Relaxed structures: PdIn on CdTe(001)

The contact is strained to fit the semiconductor's face, in one or more orientations, and the learned potential PET-MAD chose the terminations. DFT then relaxed each cell, with the semiconductor's middle held.

A periodic cell with two interfaces (Cd14In16Pd16Te16), relaxed in r2SCAN:
62
Lattice="4.6391 4.6391 0 -4.6391 4.6391 0 0.0043 -4.6161 38.6487" pbc="T T T"
Cd -2.32 2.32 0
Cd 2.32 2.32 0
Te -2.32 4.639 1.64
Te 2.32 4.639 1.64
Cd 0 0 3.28
Cd 0 4.639 3.28
Te 0 2.32 4.92
Te 0 6.959 4.92
Cd -2.319 2.32 6.567
Cd 2.32 2.32 6.567
Te -2.322 4.64 8.207
Te 2.317 4.64 8.207
Cd -0.004 -0.001 9.854
Cd -0.003 4.638 9.854
Te -0.001 2.319 11.488
Te -0.001 6.958 11.488
Pd -2.321 2.336 13.039
Pd 2.319 2.336 13.039
In -2.32 4.656 14.441
In 2.319 4.656 14.44
In -0.001 2.351 14.531
In -0.001 6.99 14.53
Pd 0 0.033 16.128
Pd -2.321 2.329 16.05
Pd 2.319 2.33 16.051
Pd 0 4.672 16.127
In -0.001 2.346 17.736
In -2.32 4.658 17.713
In 2.319 4.658 17.713
In 0 6.985 17.736
Pd 0 0.024 19.337
Pd -2.32 2.342 19.34
Pd 2.319 2.343 19.338
Pd 0 4.663 19.337
In -2.321 0.023 20.936
In 2.318 0.024 20.935
In 0.002 -2.297 20.959
In 0.003 2.343 20.959
Pd -0.005 0.022 22.54
Pd -0.005 4.661 22.54
Pd -2.312 2.345 22.613
Pd 2.328 2.344 22.614
In -2.324 0.025 24.134
In 2.315 0.024 24.135
In 0.004 -2.297 24.226
In 0.004 2.342 24.225
Pd -2.316 2.344 25.624
Pd 2.323 2.344 25.625
Te -2.307 0.024 27.175
Te 2.334 0.023 27.175
Cd 0.014 0.022 28.805
Cd 0.014 4.661 28.805
Te 0.008 -2.297 30.448
Te 0.008 2.341 30.448
Cd -2.312 2.342 32.086
Cd 2.328 2.342 32.086
Te -2.315 0.023 33.728
Te 2.324 0.023 33.728
Cd 0.004 0.023 35.368
Cd 0.004 4.662 35.368
Te 0.004 -2.297 37.009
Te 0.004 2.342 37.009
